Relaxed crystal structures

Ag2Mn3Cl8 (R-3m), relaxed in r2SCAN+U:
{"group": "R-3m", "cell": {"a": 7.421, "c": 19.309}, "sites": [["Ag", "6c", 0, 0, 0.3425], ["Mn", "9d", 0.5, 0, 0.5], ["Cl", "6c", 0, 0, 0.0946], ["Cl", "18h", 0.1595, 0.8405, 0.2415]]}

MnCrCl4 (Fdd2), relaxed in r2SCAN+U:
{"group": "Fdd2", "cell": {"a": 11.903, "b": 12.772, "c": 7.246}, "sites": [["Mn", "8a", 0, 0, 0], ["Cr", "8a", 0, 0, 0.4994], ["Cl", "16b", 0.137, 0.1706, 0.9932], ["Cl", "16b", 0.1385, 0.1751, 0.5083]]}

Tl2MnCrCl6 (P21/c), relaxed in r2SCAN+U:
{"group": "P2_1/n", "cell": {"a": 7.114, "b": 7.207, "c": 9.891, "beta": 89.63}, "sites": [["Tl", "4e", 0.9916, 0.035, 0.2504], ["Mn", "2c", 0, 0.5, 0], ["Cr", "2b", 0.5, 0, 0], ["Cl", "4e", 0.7371, 0.2904, 0.0268], ["Cl", "4e", 0.7658, 0.786, 0.0254], ["Cl", "4e", 0.0502, 0.5013, 0.2576]]}

Mn2CrBrCl5 (Pmn21), relaxed in r2SCAN+U:
{"group": "Pmn2_1", "cell": {"a": 10.986, "b": 6.498, "c": 6.033}, "sites": [["Cr", "2a", 0, 0.7417, 0.987], ["Mn", "4b", 0.3315, 0.7646, 0.0182], ["Br", "2a", 0, 0.1018, 0.2532], ["Cl", "2a", 0, 0.404, 0.7212], ["Cl", "4b", 0.3373, 0.0996, 0.2671], ["Cl", "4b", 0.3381, 0.4047, 0.7119]]}
